Relaxed crystal structures

Ge3N4 (P31c), relaxed in HSE06:
{"group": "P31c", "cell": {"a": 8.209, "c": 5.935}, "sites": [["Ge", "6c", 0.0824, 0.5113, 0], ["Ge", "6c", 0.0858, 0.8325, 0.2954], ["N", "2a", 0, 0, 0.2962], ["N", "2b", "1/3", "2/3", 0.9412], ["N", "6c", 0.0042, 0.6841, 0.0414], ["N", "6c", 0.0443, 0.388, 0.272]]}

BaPo (Fm-3m), relaxed in HSE06:
{"group": "Fm-3m", "cell": {"a": 7.188}, "sites": [["Ba", "4a", 0, 0, 0], ["Po", "4b", 0.5, 0.5, 0.5]]}

BaSi2 (Pnma), relaxed in HSE06:
{"group": "Pnma", "cell": {"a": 8.99, "b": 6.727, "c": 11.549}, "sites": [["Ba", "4c", 0.0144, 0.25, 0.1917], ["Ba", "4c", 0.3426, 0.25, 0.9048], ["Si", "4c", 0.1976, 0.25, 0.4661], ["Si", "4c", 0.4139, 0.25, 0.5898], ["Si", "8d", 0.1937, 0.0725, 0.6448]]}

In4Te3 (Pnnm), relaxed in HSE06:
{"group": "Pnnm", "cell": {"a": 12.942, "b": 16.166, "c": 4.447}, "sites": [["In", "4g", 0.0311, 0.1884, 0], ["In", "4g", 0.1083, 0.4286, 0], ["In", "4g", 0.1473, 0.0425, 0], ["In", "4g", 0.1512, 0.7153, 0], ["Te", "4g", 0.3527, 0.4326, 0], ["Te", "4g", 0.3598, 0.1005, 0], ["Te", "4g", 0.3568, 0.7761, 0]]}

In4Te3 (Pnnm), relaxed in HSEsol:
{"group": "Pnnm", "cell": {"a": 12.701, "b": 15.596, "c": 4.423}, "sites": [["In", "4g", 0.027, 0.1847, 0], ["In", "4g", 0.1036, 0.4284, 0], ["In", "4g", 0.1463, 0.0363, 0], ["In", "4g", 0.1542, 0.7146, 0], ["Te", "4g", 0.3514, 0.4236, 0], ["Te", "4g", 0.3605, 0.0966, 0], ["Te", "4g", 0.362, 0.7755, 0]]}

Sr2Ge (Pnma), relaxed in HSE06:
{"group": "Pnma", "cell": {"a": 8.176, "b": 5.181, "c": 9.611}, "sites": [["Sr", "4c", 0.0181, 0.25, 0.1742], ["Sr", "4c", 0.1515, 0.25, 0.5781], ["Ge", "4c", 0.2538, 0.25, 0.8986]]}

MgTe2 (Pa-3), relaxed in HSE06:
{"group": "Pa-3", "cell": {"a": 7.057}, "sites": [["Mg", "4a", 0, 0, 0], ["Te", "8c", 0.3878, 0.3878, 0.3878]]}
